Relaxed structures from a DFT study of N on O's site in amorphous Ga-Zn oxide (Ga:Zn = 1:2)

They can include metastable forms and reference structures, such as a clean host or a free molecule. Learned potentials proposed many of the starting structures, and made any amorphous part.

A periodic cell (Ga24NO83Zn48, charge +1), relaxed in r2SCAN:
156
Lattice="12.448 0 0 0 12.448 0 0 0 12.448" pbc="T T T"
Zn 6.171 10.426 0.014
Zn 8.944 2.728 0.128
Zn 12.379 10.452 0.105
O 6.457 12.413 0.066
Zn 6.331 4.115 0.161
Zn 9.318 8.981 0.198
Ga 8.318 12.272 0.214
O 11.438 12.117 0.282
Ga 11.612 4.389 0.466
Zn 5 7.266 0.497
O 10.796 2.786 0.601
O 10.555 5.902 0.6
O 3.122 12.37 0.709
Zn 11.823 7.391 0.799
O 3.097 7.626 0.841
Ga 2.533 1.644 0.894
O 7.126 2.528 0.896
Zn 12.058 1.404 1.001
O 4.118 2.507 1.221
N 6.083 5.759 1.171
O 5.861 8.949 1.231
Zn 5.583 1.201 1.28
O 7.561 6.205 1.376
Zn 2.287 10.764 1.443
O 0.547 4.79 1.558
O 8.989 12.066 1.878
O 8.977 8.697 2.057
O 0.439 10.773 2.133
O 1.248 1.928 2.243
Zn 10.855 11.544 2.19
Zn 7.249 7.963 2.269
O 0.134 7.885 2.533
Zn 2.515 7.282 2.651
Zn 7.326 2.534 2.844
Ga 4.93 9.533 2.765
O 3.481 10.581 2.886
Ga 1.061 3.826 3.012
Zn 6.142 5.369 3.045
O 6.386 0.802 3.081
O 9.179 2.706 3.1
Zn 4.175 3.098 3.118
O 11.459 0.743 3.192
Zn 7.627 11.745 3.18
O 2.792 4.436 3.294
O 4.332 7.878 3.413
Ga 0.118 9.542 3.431
O 6.432 10.285 3.498
O 10.808 10.169 3.723
Ga 0.723 1.024 3.811
O 6.002 3.66 3.808
Zn 12.032 6.492 3.838
Ga 9.531 8.767 3.754
O 6.958 6.901 4.037
Ga 9.966 1.375 4.073
O 11.852 4.598 4.101
Zn 3.438 12.042 4.101
Zn 9.951 4.114 4.151
O 3.861 1.589 4.338
O 1.676 6.79 4.377
O 10.256 7.234 4.499
O 1.089 2.644 4.662
O 1.564 12.158 4.657
O 9.02 12.396 4.778
Zn 5.659 0.947 4.882
Ga 5.352 7.418 4.89
Zn 2.855 5.361 4.954
O 8.484 9.441 5.125
O 0.695 9.454 5.189
Zn 8.458 6.466 5.287
Zn 6.504 10.317 5.412
Zn 9.933 10.82 5.436
O 10.52 2.423 5.502
O 8.55 4.526 5.473
O 4.663 5.863 5.548
Zn 6.797 3.664 5.623
O 4.754 11.703 5.573
Zn 2.746 2.361 5.738
Zn 12.164 3.49 5.722
Ga 1.222 7.824 5.863
O 5.526 8.763 6.05
O 6.933 1.707 6.134
Zn 0.985 11.207 6.215
Zn 10.692 7.898 6.492
Zn 8.341 0.46 6.58
O 2.831 4.21 6.623
O 12.281 6.853 6.555
Zn 9.546 3.388 6.926
O 8.855 7.289 6.997
Zn 3.965 9.271 7.009
O 10.387 9.8 7.026
O 7.438 11.152 6.984
O 2.572 7.879 7.08
Ga 3.757 12.151 7.067
Ga 4.482 5.027 7.193
Zn 8.319 9.197 7.22
O 2.728 1.204 7.258
O 5.82 3.85 7.316
O 2.566 10.717 7.3
O 12.022 12.097 7.38
O 0.005 2.935 7.518
O 9.604 1.456 7.857
Zn 5.997 2.022 7.895
Ga 11.541 1.376 7.969
O 10.204 4.772 8.01
Zn 1.645 3.827 8.106
O 5.106 0.307 8.235
Zn 11.856 5.832 8.211
Ga 11.304 10.662 8.375
Ga 6.227 11.251 8.394
Ga 9.194 6.241 8.523
O 4.983 9.95 8.518
O 4.103 6.062 8.637
Ga 2.536 7.016 8.681
O 1.224 5.714 9.014
O 7.828 9.179 9.142
Zn 2.887 1.134 9.192
O 10.709 7.127 9.163
O 0.065 9.598 9.222
Zn 1.864 10.261 9.207
O 7.582 5.907 9.262
Zn 8.652 1.154 9.522
O 7.063 2.251 9.546
O 2.118 2.874 9.711
O 10.148 11.285 9.699
O 7.316 11.969 9.722
O 11.789 1.427 9.825
Zn 7.214 4.156 9.93
O 2.687 8.353 9.999
O 2.312 11.925 9.989
Ga 8.497 10.554 10.096
Zn 7.238 7.596 10.204
Zn 4.614 9.077 10.154
Zn 11.603 8.242 10.385
Zn 4.64 5.824 10.515
Ga 0.539 2.545 10.645
Zn 6.101 0.943 10.719
O 4.19 1.274 10.872
O 5.458 4.117 10.873
Zn 10.883 0.187 10.992
Ga 1.282 5.475 10.955
O 5.421 7.533 10.982
Zn 3.722 3.243 11.055
O 12.381 4.246 11.154
O 2.983 5.08 11.351
O 4.632 10.56 11.372
Ga 3.468 11.96 11.39
O 9.087 0.997 11.456
O 0.65 7.118 11.588
O 8.621 7.561 11.551
O 8.313 4.37 11.67
Ga 2.134 8.245 11.853
O 8.242 10.489 11.94
O 1.152 1.75 12.142
O 11.203 8.964 12.173
O 1.748 9.99 12.164
Ga 8.818 5.973 12.384

A periodic cell (Ga24NO83Zn48, charge +1), relaxed in HSE06:
156
Lattice="12.448 0 0 0 12.448 0 0 0 12.448" pbc="T T T"
Zn 6.166 10.43 0.008
Zn 8.945 2.728 0.118
Zn 12.381 10.437 0.12
O 6.46 12.417 0.059
Zn 6.33 4.124 0.164
Zn 9.308 8.978 0.196
Ga 8.313 12.266 0.205
O 11.457 12.117 0.284
Ga 11.613 4.387 0.463
Zn 5.013 7.275 0.491
O 10.798 2.788 0.595
O 10.554 5.893 0.603
O 3.102 12.368 0.694
Zn 11.819 7.386 0.8
O 3.101 7.606 0.834
Ga 2.531 1.638 0.901
O 7.127 2.535 0.897
Zn 12.066 1.41 0.988
O 4.112 2.492 1.231
N 6.111 5.774 1.176
O 5.862 8.96 1.238
Zn 5.596 1.207 1.279
O 7.552 6.21 1.366
Zn 2.288 10.763 1.444
O 0.541 4.769 1.558
O 8.986 12.05 1.861
O 8.975 8.687 2.058
O 0.442 10.758 2.14
O 1.242 1.916 2.242
Zn 10.858 11.553 2.191
Zn 7.246 7.962 2.271
O 0.118 7.879 2.543
Zn 2.536 7.273 2.653
Zn 7.331 2.534 2.841
Ga 4.94 9.541 2.772
O 3.502 10.594 2.871
Ga 1.054 3.819 3.014
Zn 6.144 5.374 3.05
O 6.391 0.806 3.082
O 9.182 2.698 3.107
Zn 4.169 3.09 3.124
O 11.457 0.733 3.213
Zn 7.629 11.753 3.172
O 2.78 4.425 3.301
O 4.34 7.889 3.413
Ga 0.108 9.532 3.431
O 6.437 10.291 3.504
Ga 9.533 8.76 3.747
O 10.803 10.159 3.717
Ga 0.723 1.015 3.805
O 6.003 3.663 3.8
Zn 12.032 6.486 3.853
O 6.951 6.901 4.044
Ga 9.968 1.375 4.08
O 11.859 4.591 4.101
Zn 3.439 12.032 4.116
Zn 9.951 4.106 4.157
O 3.863 1.587 4.348
O 1.682 6.802 4.382
O 10.251 7.232 4.496
O 1.087 2.629 4.652
O 1.567 12.163 4.66
O 9.026 12.4 4.782
Zn 5.657 0.946 4.881
Ga 5.347 7.417 4.89
Zn 2.844 5.357 4.954
O 8.491 9.422 5.123
O 0.693 9.457 5.184
Zn 8.456 6.47 5.296
Zn 6.511 10.298 5.416
Zn 9.923 10.808 5.421
O 10.509 2.433 5.5
O 8.549 4.53 5.476
O 4.649 5.87 5.544
Zn 6.795 3.666 5.618
O 4.755 11.706 5.581
Zn 2.739 2.349 5.741
Zn 12.167 3.46 5.714
Ga 1.225 7.835 5.862
O 5.515 8.759 6.043
O 6.933 1.711 6.133
Zn 0.994 11.213 6.218
O 12.28 6.875 6.548
Zn 10.685 7.909 6.473
Zn 8.339 0.465 6.575
O 2.822 4.207 6.621
Zn 9.549 3.394 6.932
O 8.864 7.289 7.005
Zn 3.966 9.27 7.019
O 10.387 9.81 7.027
O 7.445 11.148 6.982
O 2.56 7.891 7.09
Ga 3.768 12.151 7.076
Ga 4.469 5.025 7.18
Zn 8.334 9.197 7.234
O 2.743 1.2 7.265
O 5.8 3.85 7.299
O 2.572 10.726 7.307
O 12.025 12.1 7.393
O 0.005 2.92 7.516
O 9.61 1.457 7.861
Zn 6.004 2.029 7.891
Ga 11.541 1.374 7.984
O 10.214 4.779 8.008
Zn 1.637 3.829 8.106
O 5.118 0.303 8.232
Zn 11.855 5.863 8.207
Ga 11.298 10.669 8.375
Ga 6.234 11.25 8.385
Ga 9.204 6.239 8.525
O 4.996 9.949 8.517
O 4.092 6.059 8.621
Ga 2.534 7.017 8.68
O 1.221 5.72 9.011
O 7.832 9.186 9.149
Zn 2.862 1.132 9.198
O 10.705 7.126 9.179
O 0.055 9.61 9.224
Zn 1.853 10.267 9.207
O 7.596 5.905 9.258
Zn 8.649 1.16 9.524
O 7.065 2.256 9.543
O 2.109 2.876 9.71
O 10.147 11.284 9.701
O 7.319 11.97 9.711
O 11.792 1.43 9.835
Zn 7.215 4.162 9.947
O 2.687 8.343 10.003
O 2.307 11.923 9.999
Ga 8.496 10.563 10.093
Zn 7.246 7.59 10.201
Zn 4.607 9.083 10.154
Zn 11.608 8.249 10.389
Zn 4.635 5.828 10.496
Ga 0.536 2.554 10.648
Zn 6.096 0.939 10.702
O 4.186 1.275 10.866
O 5.455 4.127 10.879
Ga 1.276 5.479 10.946
Zn 10.884 0.182 10.998
Zn 3.719 3.252 11.039
O 5.424 7.535 10.973
O 12.382 4.25 11.154
O 2.976 5.089 11.33
O 4.632 10.571 11.364
Ga 3.471 11.968 11.386
O 9.088 0.99 11.457
O 0.653 7.115 11.59
O 8.62 7.552 11.556
O 8.315 4.375 11.677
Ga 2.138 8.232 11.857
O 8.238 10.49 11.931
O 1.163 1.781 12.146
O 11.197 8.96 12.182
O 1.746 9.967 12.176
Ga 8.821 5.973 12.389

A periodic cell (Ga24NO83Zn48, net moment 1 μB), relaxed in r2SCAN:
156
Lattice="12.448 0 0 0 12.448 0 0 0 12.448" pbc="T T T"
O 6.467 0.025 0.083
Zn 12.279 10.475 0.062
Zn 8.895 2.717 0.181
O 10.781 5.931 0.25
Ga 8.331 12.245 0.202
O 11.379 12.158 0.218
Zn 6.352 4.317 0.312
Ga 11.706 4.345 0.334
Zn 9.301 8.974 0.297
Ga 8.972 5.773 0.392
Zn 4.765 7.325 0.445
O 10.764 2.826 0.627
Zn 11.913 7.4 0.736
O 3.021 12.368 0.694
O 2.932 7.711 0.828
Zn 12.026 1.417 0.935
Ga 2.476 1.659 0.871
O 7.058 2.627 0.944
O 5.706 9.065 1.123
O 4.053 2.551 1.164
N 5.998 6.032 1.229
Zn 5.571 1.292 1.283
O 0.612 4.737 1.454
Zn 2.195 10.757 1.467
Zn 7.12 7.716 1.573
O 8.973 12.037 1.867
O 8.688 8.637 2.087
O 0.316 10.712 2.113
O 1.172 1.911 2.203
O 8.745 5.286 2.183
Zn 10.821 11.563 2.216
O 0.041 7.839 2.519
Zn 2.512 7.329 2.68
Ga 4.947 9.559 2.759
Zn 7.391 2.509 2.88
Zn 6.918 5.396 2.912
O 3.452 10.582 2.858
Ga 1.044 3.842 2.967
O 6.369 0.836 3.061
Zn 4.25 3.252 3.06
O 9.226 2.539 3.243
Zn 7.62 11.785 3.187
O 11.454 0.655 3.309
O 2.766 4.476 3.261
O 4.358 7.874 3.335
Ga 12.369 9.479 3.409
Zn 9.798 4.358 3.518
O 6.363 10.406 3.522
O 6.082 3.797 3.672
O 10.606 10.062 3.664
Ga 0.716 1.052 3.817
Ga 9.228 8.663 3.781
Zn 11.937 6.494 3.873
O 11.753 4.577 3.982
Zn 3.463 12.085 4.025
O 3.873 1.679 4.247
O 7.089 6.895 4.163
Ga 10.036 1.327 4.279
O 1.623 6.822 4.365
O 10.199 7.267 4.548
O 1.058 2.704 4.619
O 1.613 12.213 4.653
Ga 5.423 7.38 4.788
O 8.978 12.354 4.838
Zn 5.634 0.987 4.853
Zn 2.851 5.412 4.913
O 8.373 9.421 5.226
O 0.567 9.464 5.157
O 8.607 4.415 5.344
Zn 8.5 6.348 5.397
Zn 6.486 10.299 5.43
Zn 9.872 10.74 5.422
Zn 6.775 3.694 5.53
O 4.619 5.922 5.528
Zn 12.08 3.579 5.639
O 4.72 11.769 5.551
Zn 2.751 2.427 5.653
O 10.73 2.131 5.794
Ga 1.145 7.846 5.848
O 5.427 8.768 5.94
O 6.894 1.727 6.122
Zn 0.918 11.228 6.146
O 12.223 6.832 6.53
Zn 10.641 7.906 6.505
Zn 8.268 0.433 6.62
O 2.85 4.244 6.578
Zn 9.5 3.404 6.789
Zn 3.92 9.311 6.927
Ga 3.675 12.228 6.989
Ga 4.486 5.076 7.148
O 8.819 7.265 7.069
O 2.492 7.953 7.062
O 10.325 9.788 7.063
O 7.379 11.13 7.059
O 2.687 1.295 7.203
O 2.524 10.767 7.241
O 5.846 3.917 7.256
Zn 8.257 9.163 7.323
O 11.955 12.128 7.292
O 12.431 3.108 7.482
Ga 11.434 1.483 7.734
O 9.468 1.47 7.882
Zn 6.004 2.098 7.882
Zn 1.679 3.83 8.049
O 10.122 4.746 7.974
O 5.016 0.389 8.216
Zn 11.82 5.736 8.171
Ga 11.256 10.736 8.348
Ga 6.116 11.333 8.402
O 4.976 9.941 8.452
O 4.096 6.11 8.599
Ga 9.178 6.22 8.579
Ga 2.52 7.062 8.64
O 1.224 5.75 8.955
Zn 2.992 1.197 9.147
Zn 1.828 10.338 9.134
O 10.719 7.051 9.205
O 0.023 9.675 9.211
O 7.933 9.031 9.314
O 7.615 5.916 9.426
Zn 8.586 1.173 9.543
O 6.99 2.284 9.589
O 11.777 1.451 9.66
O 2.186 2.915 9.67
O 10.088 11.336 9.675
O 7.242 11.956 9.748
O 2.674 8.421 9.947
O 2.273 12.006 9.919
Zn 7.231 4.161 10.079
Zn 4.619 9.108 10.107
Ga 8.462 10.562 10.1
Zn 11.624 8.251 10.325
Ga 0.577 2.501 10.499
Zn 4.63 5.838 10.459
Zn 7.285 7.515 10.476
Zn 6.061 0.973 10.766
Zn 10.88 0.275 10.901
O 4.157 1.313 10.905
Ga 1.28 5.49 10.869
O 5.474 4.201 11.014
O 12.424 4.206 11.028
O 5.36 7.565 10.986
Zn 3.742 3.286 11.176
O 4.606 10.669 11.243
O 2.975 5.137 11.332
Ga 3.367 11.998 11.368
O 9.058 1.023 11.464
O 0.648 7.161 11.48
O 8.288 4.404 11.816
Ga 2.077 8.33 11.772
O 8.234 10.466 11.948
O 1.114 1.78 12.079
O 11.12 8.952 12.134
O 1.668 10.062 12.126
O 8.194 7.365 12.239
Zn 6.069 10.543 12.438

A periodic cell (Ga24NO83Zn48, net moment 1 μB), relaxed in HSE06:
156
Lattice="12.448 0 0 0 12.448 0 0 0 12.448" pbc="T T T"
O 6.466 0.027 0.073
Zn 12.281 10.464 0.078
Zn 8.899 2.72 0.171
Ga 8.323 12.242 0.195
O 11.401 12.161 0.221
Zn 6.339 4.298 0.3
Ga 11.704 4.347 0.33
O 10.772 5.923 0.263
Zn 9.286 8.969 0.289
Ga 8.965 5.771 0.398
Zn 4.782 7.354 0.433
O 10.772 2.826 0.612
Zn 11.899 7.399 0.737
O 3.006 12.368 0.678
O 2.938 7.693 0.821
Zn 12.044 1.427 0.913
Ga 2.483 1.657 0.876
O 7.066 2.623 0.947
O 5.713 9.077 1.13
O 4.057 2.532 1.188
N 6.001 6.03 1.229
Zn 5.586 1.288 1.289
O 0.607 4.717 1.453
Zn 2.198 10.76 1.464
Zn 7.121 7.729 1.593
O 8.971 12.022 1.851
O 8.706 8.625 2.089
O 0.321 10.705 2.119
O 1.171 1.897 2.199
O 8.742 5.283 2.184
Zn 10.825 11.577 2.217
O 0.02 7.84 2.526
Zn 2.538 7.321 2.679
Ga 4.956 9.569 2.765
O 3.47 10.595 2.844
Zn 7.394 2.508 2.879
Zn 6.922 5.386 2.921
Ga 1.039 3.835 2.966
O 6.375 0.836 3.068
Zn 4.245 3.242 3.074
O 9.228 2.536 3.25
Zn 7.627 11.792 3.185
O 11.451 0.645 3.334
O 2.755 4.466 3.269
O 4.369 7.885 3.332
Ga 12.367 9.476 3.408
Zn 9.796 4.353 3.523
O 6.373 10.407 3.525
O 6.083 3.789 3.677
O 10.611 10.063 3.665
Ga 0.716 1.044 3.808
Ga 9.246 8.665 3.775
Zn 11.941 6.491 3.88
O 11.76 4.575 3.98
Zn 3.462 12.075 4.043
O 7.073 6.887 4.168
Ga 10.035 1.329 4.286
O 3.875 1.677 4.265
O 1.63 6.836 4.366
O 10.197 7.266 4.546
O 1.054 2.69 4.606
O 1.613 12.218 4.653
Ga 5.414 7.375 4.788
O 8.981 12.359 4.842
Zn 5.634 0.983 4.857
Zn 2.835 5.407 4.915
O 8.386 9.405 5.221
O 0.57 9.47 5.152
O 8.603 4.425 5.354
Zn 8.493 6.36 5.399
Zn 6.502 10.271 5.429
Zn 9.865 10.736 5.413
Zn 6.776 3.694 5.534
O 4.599 5.93 5.529
Zn 12.082 3.548 5.629
O 4.72 11.768 5.558
Zn 2.738 2.414 5.658
O 10.711 2.137 5.798
Ga 1.151 7.859 5.844
O 5.419 8.762 5.931
O 6.895 1.728 6.127
Zn 0.928 11.237 6.15
O 12.226 6.859 6.526
Zn 10.635 7.918 6.485
Zn 8.272 0.44 6.618
O 2.839 4.241 6.576
Zn 9.51 3.419 6.794
Zn 3.924 9.308 6.933
Ga 3.688 12.223 6.998
Ga 4.471 5.073 7.137
O 8.828 7.266 7.073
O 2.483 7.963 7.069
O 10.325 9.799 7.062
O 7.389 11.124 7.054
O 2.699 1.284 7.208
O 5.824 3.915 7.246
O 2.529 10.773 7.248
Zn 8.275 9.163 7.338
O 11.957 12.132 7.305
O 12.432 3.084 7.476
Ga 11.434 1.479 7.752
O 9.477 1.463 7.892
Zn 6.006 2.103 7.882
Zn 1.662 3.838 8.048
O 10.136 4.758 7.975
O 5.027 0.381 8.214
Zn 11.817 5.78 8.171
Ga 11.25 10.742 8.348
O 4.99 9.94 8.448
Ga 6.125 11.331 8.389
O 4.082 6.105 8.585
Ga 9.186 6.221 8.578
Ga 2.518 7.064 8.638
O 1.22 5.759 8.952
Zn 2.959 1.189 9.149
Zn 1.816 10.342 9.133
O 10.711 7.06 9.221
O 0.013 9.684 9.21
O 7.939 9.038 9.321
O 7.629 5.916 9.422
Zn 8.582 1.178 9.547
O 6.992 2.287 9.587
O 11.781 1.454 9.675
O 2.175 2.917 9.663
O 10.089 11.331 9.679
O 7.244 11.954 9.737
O 2.267 12.001 9.931
O 2.673 8.409 9.953
Zn 7.231 4.167 10.088
Zn 4.609 9.115 10.101
Ga 8.461 10.57 10.098
Zn 11.624 8.262 10.332
Zn 4.625 5.847 10.446
Ga 0.572 2.513 10.504
Zn 7.291 7.51 10.475
Zn 6.054 0.968 10.749
Zn 10.879 0.267 10.907
O 4.152 1.314 10.896
Ga 1.272 5.498 10.863
O 5.464 4.206 11.003
O 12.424 4.214 11.028
O 5.363 7.57 10.974
Zn 3.729 3.297 11.129
O 4.601 10.671 11.241
O 2.966 5.146 11.308
Ga 3.373 12.006 11.363
O 9.059 1.015 11.466
O 0.647 7.16 11.483
O 8.285 4.406 11.82
Ga 2.077 8.318 11.776
O 8.227 10.469 11.94
O 1.135 1.813 12.079
O 11.112 8.952 12.142
O 1.664 10.04 12.137
O 8.187 7.357 12.248
Zn 6.069 10.543 12.425

A periodic cell (Ga24NO83Zn48, charge -1), relaxed in r2SCAN:
156
Lattice="12.448 0 0 0 12.448 0 0 0 12.448" pbc="T T T"
Zn 6.04 10.564 0.005
O 6.47 0.04 0.075
Zn 12.314 10.489 0.069
Zn 8.909 2.727 0.15
Ga 8.331 12.248 0.189
O 11.391 12.155 0.217
Zn 6.38 4.396 0.293
O 10.777 5.92 0.33
Zn 9.334 8.997 0.294
Ga 11.697 4.34 0.352
Ga 8.941 5.776 0.396
O 10.775 2.808 0.634
Zn 4.703 7.182 0.558
Zn 11.91 7.399 0.737
O 3.008 12.364 0.687
Zn 12.04 1.41 0.925
Ga 2.479 1.655 0.877
O 7.075 2.662 0.904
O 2.902 7.737 0.861
O 5.688 9.081 1.102
O 4.048 2.555 1.163
N 6.047 6.032 1.213
Zn 5.601 1.339 1.265
O 0.634 4.69 1.45
Zn 7.122 7.659 1.355
Zn 2.21 10.749 1.48
O 8.975 12.046 1.855
O 8.635 8.608 2.046
O 0.324 10.703 2.124
O 1.167 1.879 2.207
O 8.703 5.258 2.187
Zn 10.814 11.555 2.209
O 0.046 7.831 2.525
Zn 2.506 7.391 2.719
Ga 4.979 9.562 2.744
Zn 7.408 2.58 2.843
Zn 6.794 5.466 2.896
O 3.481 10.597 2.853
O 6.391 0.879 3.044
Ga 1.04 3.821 2.981
Zn 4.274 3.272 3.054
Zn 7.62 11.816 3.176
O 11.449 0.613 3.343
O 9.238 2.534 3.252
O 2.757 4.443 3.296
O 4.34 7.927 3.396
Ga 12.337 9.467 3.408
Zn 9.777 4.37 3.505
O 6.367 10.441 3.527
O 10.566 10.026 3.625
O 6.083 3.784 3.709
Ga 0.713 1.025 3.823
Ga 9.146 8.61 3.75
Zn 11.923 6.486 3.865
O 11.753 4.57 3.983
Zn 3.483 12.095 4.018
O 3.872 1.679 4.238
O 7.098 6.875 4.244
Ga 10.032 1.321 4.292
O 1.615 6.828 4.381
O 10.181 7.256 4.532
O 1.043 2.678 4.625
O 1.63 12.199 4.657
Zn 5.647 1.015 4.831
Ga 5.435 7.398 4.814
O 8.97 12.346 4.841
Zn 2.854 5.423 4.914
O 8.354 9.401 5.217
O 0.54 9.461 5.161
O 8.632 4.381 5.379
Zn 8.502 6.305 5.436
Zn 6.469 10.323 5.43
Zn 9.851 10.709 5.38
Zn 6.791 3.686 5.537
O 4.735 11.788 5.55
Zn 2.754 2.433 5.641
Zn 12.071 3.571 5.639
O 4.595 5.957 5.556
O 10.739 2.112 5.807
Ga 1.132 7.848 5.862
O 5.45 8.779 5.981
O 6.898 1.716 6.133
Zn 0.922 11.221 6.144
O 12.21 6.836 6.539
Zn 10.627 7.911 6.471
Zn 8.267 0.421 6.626
O 2.845 4.244 6.579
Zn 9.511 3.388 6.827
Zn 3.921 9.304 6.94
O 10.321 9.791 7.039
Ga 3.683 12.233 6.985
O 8.838 7.258 7.083
O 2.477 7.963 7.08
O 7.371 11.127 7.062
O 2.696 1.302 7.198
O 5.833 3.907 7.249
Ga 4.481 5.075 7.157
O 2.53 10.77 7.235
Zn 8.235 9.149 7.306
O 11.97 12.123 7.299
O 12.433 3.103 7.482
Ga 11.444 1.473 7.734
O 9.475 1.46 7.888
Zn 6 2.094 7.883
O 10.13 4.745 8.001
Zn 1.674 3.838 8.05
O 5.014 0.383 8.225
Zn 11.816 5.752 8.188
Ga 11.255 10.722 8.332
Ga 6.112 11.322 8.414
O 4.956 9.944 8.471
O 4.089 6.101 8.614
Ga 9.178 6.219 8.606
Ga 2.525 7.063 8.656
O 1.222 5.754 8.965
Zn 2.986 1.206 9.146
Zn 1.835 10.334 9.129
O 10.718 7.046 9.239
O 0.027 9.664 9.193
O 7.908 9.041 9.287
O 7.583 5.914 9.386
Zn 8.582 1.168 9.544
O 6.991 2.276 9.582
O 11.782 1.449 9.663
O 2.178 2.923 9.67
O 10.096 11.318 9.667
O 7.248 11.955 9.744
O 2.251 12.014 9.911
O 2.672 8.43 9.954
Zn 7.25 4.158 10.088
Zn 4.637 9.102 10.136
Ga 8.461 10.552 10.092
Zn 11.626 8.259 10.337
Ga 0.573 2.509 10.504
Zn 4.66 5.845 10.482
Zn 7.27 7.507 10.467
Zn 6.048 0.974 10.755
Zn 10.885 0.259 10.893
O 4.143 1.317 10.902
Ga 1.284 5.487 10.882
O 5.481 4.181 10.985
O 12.419 4.211 11.04
O 5.356 7.568 11.009
Zn 3.754 3.292 11.193
O 4.624 10.715 11.202
O 2.981 5.142 11.343
Ga 3.348 12 11.36
O 9.074 1.016 11.453
O 0.656 7.161 11.487
O 8.394 4.398 11.739
Ga 2.085 8.334 11.779
O 8.253 10.479 11.939
O 1.124 1.78 12.076
O 8.354 7.4 12.101
O 11.162 8.972 12.145
O 1.698 10.076 12.121

A periodic cell (Ga24NO83Zn48, charge -1), relaxed in HSE06:
156
Lattice="12.448 0 0 0 12.448 0 0 0 12.448" pbc="T T T"
O 6.47 0.042 0.065
Zn 8.912 2.729 0.142
Zn 12.315 10.476 0.086
Ga 8.324 12.245 0.182
O 11.409 12.155 0.219
Ga 11.696 4.34 0.348
Zn 6.374 4.395 0.289
O 10.772 5.911 0.341
Zn 9.32 8.994 0.286
Ga 8.937 5.772 0.405
Zn 4.722 7.194 0.545
O 10.78 2.807 0.617
Zn 11.898 7.396 0.738
O 2.995 12.365 0.67
Zn 12.055 1.418 0.905
Ga 2.482 1.653 0.883
O 7.08 2.662 0.905
O 2.909 7.717 0.855
O 5.696 9.09 1.107
O 4.048 2.538 1.181
N 6.056 6.034 1.214
Zn 5.613 1.339 1.267
O 0.631 4.666 1.446
Zn 7.125 7.664 1.364
Zn 2.215 10.751 1.475
O 8.972 12.031 1.839
O 8.651 8.596 2.049
O 0.329 10.698 2.13
O 1.164 1.864 2.204
O 8.705 5.254 2.19
Zn 10.817 11.568 2.212
O 0.025 7.832 2.53
Zn 2.537 7.382 2.721
Ga 4.989 9.57 2.746
Zn 7.409 2.58 2.84
O 3.5 10.61 2.836
Zn 6.792 5.46 2.898
O 6.395 0.88 3.047
Ga 1.033 3.815 2.981
Zn 4.266 3.264 3.064
Zn 7.624 11.825 3.172
O 9.239 2.529 3.258
O 2.743 4.434 3.306
O 11.446 0.604 3.366
O 4.349 7.94 3.399
Ga 12.337 9.465 3.407
Zn 9.774 4.363 3.513
O 6.376 10.444 3.529
O 10.572 10.027 3.625
O 6.082 3.777 3.711
Ga 9.168 8.615 3.743
Ga 0.712 1.016 3.813
Zn 11.925 6.485 3.873
O 11.762 4.569 3.982
Zn 3.482 12.083 4.033
Ga 10.031 1.323 4.298
O 3.873 1.677 4.251
O 7.075 6.854 4.259
O 1.619 6.843 4.382
O 10.18 7.256 4.531
O 1.038 2.663 4.612
O 1.63 12.203 4.656
Zn 5.646 1.014 4.832
Ga 5.423 7.393 4.819
O 8.974 12.351 4.844
Zn 2.832 5.417 4.919
O 8.366 9.386 5.211
O 0.542 9.466 5.155
O 8.63 4.39 5.39
Zn 8.495 6.317 5.437
Zn 6.482 10.298 5.428
Zn 9.844 10.707 5.374
Zn 6.792 3.689 5.537
Zn 2.741 2.42 5.645
Zn 12.073 3.541 5.629
O 4.565 5.968 5.561
O 4.736 11.787 5.556
O 10.722 2.116 5.812
Ga 1.138 7.862 5.858
O 5.442 8.774 5.976
O 6.898 1.719 6.136
Zn 0.933 11.229 6.148
O 12.213 6.861 6.535
Zn 10.622 7.921 6.455
Zn 8.267 0.428 6.622
O 2.831 4.238 6.579
Zn 9.52 3.4 6.833
Zn 3.925 9.302 6.949
O 10.322 9.802 7.038
Ga 3.696 12.23 6.993
Ga 4.464 5.072 7.146
O 8.848 7.259 7.087
O 2.466 7.974 7.089
O 7.38 11.123 7.057
O 2.709 1.292 7.202
O 5.81 3.908 7.236
O 2.536 10.778 7.243
Zn 8.252 9.149 7.318
O 11.971 12.125 7.31
O 12.433 3.08 7.477
Ga 11.442 1.469 7.75
O 9.482 1.455 7.896
Zn 6.003 2.1 7.88
O 10.144 4.756 8.003
Zn 1.658 3.843 8.052
O 5.026 0.376 8.222
Zn 11.814 5.794 8.188
Ga 11.25 10.727 8.331
Ga 6.121 11.319 8.4
O 4.97 9.943 8.469
O 4.075 6.097 8.6
Ga 9.188 6.221 8.604
Ga 2.521 7.065 8.655
O 1.218 5.761 8.963
Zn 2.956 1.201 9.147
Zn 1.825 10.339 9.131
O 10.711 7.058 9.249
O 0.019 9.674 9.193
O 7.913 9.049 9.294
O 7.598 5.913 9.383
Zn 8.579 1.172 9.547
O 6.993 2.28 9.577
O 11.786 1.45 9.675
O 2.167 2.924 9.666
O 10.097 11.314 9.67
O 7.251 11.954 9.733
O 2.248 12.011 9.922
O 2.671 8.417 9.961
Zn 7.25 4.164 10.098
Zn 4.626 9.107 10.133
Ga 8.461 10.56 10.089
Zn 11.628 8.269 10.343
Ga 0.569 2.518 10.509
Zn 4.655 5.851 10.465
Zn 7.277 7.502 10.466
Zn 6.044 0.971 10.739
Zn 10.883 0.252 10.899
O 4.142 1.32 10.891
Ga 1.278 5.492 10.876
O 5.476 4.19 10.98
O 12.421 4.217 11.04
O 5.359 7.571 10.998
Zn 3.747 3.302 11.159
O 4.618 10.717 11.202
O 2.974 5.15 11.32
Ga 3.357 12.012 11.354
O 9.074 1.009 11.454
O 0.656 7.159 11.49
O 8.392 4.401 11.745
Ga 2.086 8.32 11.786
O 8.247 10.481 11.93
O 1.141 1.808 12.076
O 8.353 7.391 12.107
O 1.693 10.053 12.132
O 11.155 8.97 12.153
Zn 6.039 10.563 12.441
